Relaxed crystal structures

Ti36In18N17Se (P-3m1), no spin, relaxed in r2SCAN:
{"group": "P-3m1", "cell": {"a": 9.297, "c": 14.034}, "sites": [["Se", "1a", 0, 0, 0], ["N", "6g", 0.338, 0, 0], ["N", "2d", "1/3", "2/3", 0.0014], ["N", "1b", 0, 0, 0.5], ["N", "6h", 0.333, 0, 0.5], ["N", "2d", "1/3", "2/3", 0.4997], ["Ti", "6i", 0.126, 0.874, 0.914], ["Ti", "6i", 0.4433, 0.5567, 0.9191], ["Ti", "6i", 0.7769, 0.2231, 0.9194], ["Ti", "6i", 0.1109, 0.8891, 0.5779], ["Ti", "6i", 0.4445, 0.5555, 0.5773], ["Ti", "6i", 0.7779, 0.2221, 0.5781], ["In", "6i", 0.1113, 0.8887, 0.2511], ["In", "6i", 0.4447, 0.5553, 0.251], ["In", "6i", 0.776, 0.224, 0.2551]]}

Ti36In18ON17 (P-3m1), no spin, relaxed in r2SCAN:
{"group": "P-3m1", "cell": {"a": 9.197, "c": 14.045}, "sites": [["O", "1a", 0, 0, 0], ["N", "6g", 0.3332, 0, 0], ["N", "2d", "1/3", "2/3", 0.0003], ["N", "1b", 0, 0, 0.5], ["N", "6h", 0.3335, 0, 0.5], ["N", "2d", "1/3", "2/3", 0.5001], ["Ti", "6i", 0.1127, 0.8873, 0.9189], ["Ti", "6i", 0.4444, 0.5556, 0.9201], ["Ti", "6i", 0.778, 0.222, 0.92], ["Ti", "6i", 0.1111, 0.8889, 0.5795], ["Ti", "6i", 0.4445, 0.5555, 0.5797], ["Ti", "6i", 0.7778, 0.2222, 0.5797], ["In", "6i", 0.1111, 0.8889, 0.2503], ["In", "6i", 0.4444, 0.5556, 0.25], ["In", "6i", 0.7777, 0.2223, 0.2503]]}

Ti36In18CN17 (P-3m1), no spin, relaxed in r2SCAN:
{"group": "P-3m1", "cell": {"a": 9.224, "c": 14.012}, "sites": [["C", "1a", 0, 0, 0], ["N", "6g", 0.334, 0, 0], ["N", "2d", "1/3", "2/3", 0.0001], ["N", "1b", 0, 0, 0.5], ["N", "6h", 0.3332, 0, 0.5], ["N", "2d", "1/3", "2/3", 0.5], ["Ti", "6i", 0.1122, 0.8878, 0.9206], ["Ti", "6i", 0.4443, 0.5557, 0.9205], ["Ti", "6i", 0.7777, 0.2223, 0.9208], ["Ti", "6i", 0.111, 0.889, 0.5798], ["Ti", "6i", 0.4445, 0.5555, 0.5795], ["Ti", "6i", 0.7778, 0.2222, 0.5796], ["In", "6i", 0.1111, 0.8889, 0.2498], ["In", "6i", 0.4445, 0.5555, 0.2499], ["In", "6i", 0.7776, 0.2224, 0.2503]]}

Ti36In18N17F (P-3m1), no spin, relaxed in r2SCAN:
{"group": "P-3m1", "cell": {"a": 9.213, "c": 14.066}, "sites": [["F", "1a", 0, 0, 0], ["N", "6g", 0.3332, 0, 0], ["N", "2d", "1/3", "2/3", 0.0014], ["N", "1b", 0, 0, 0.5], ["N", "6h", 0.3334, 0, 0.5], ["N", "2d", "1/3", "2/3", 0.5002], ["Ti", "6i", 0.1191, 0.8809, 0.9151], ["Ti", "6i", 0.4439, 0.5561, 0.9201], ["Ti", "6i", 0.7785, 0.2215, 0.9202], ["Ti", "6i", 0.1111, 0.8889, 0.5791], ["Ti", "6i", 0.4445, 0.5555, 0.5792], ["Ti", "6i", 0.7777, 0.2223, 0.5793], ["In", "6i", 0.111, 0.889, 0.2509], ["In", "6i", 0.4446, 0.5554, 0.25], ["In", "6i", 0.7772, 0.2228, 0.252]]}
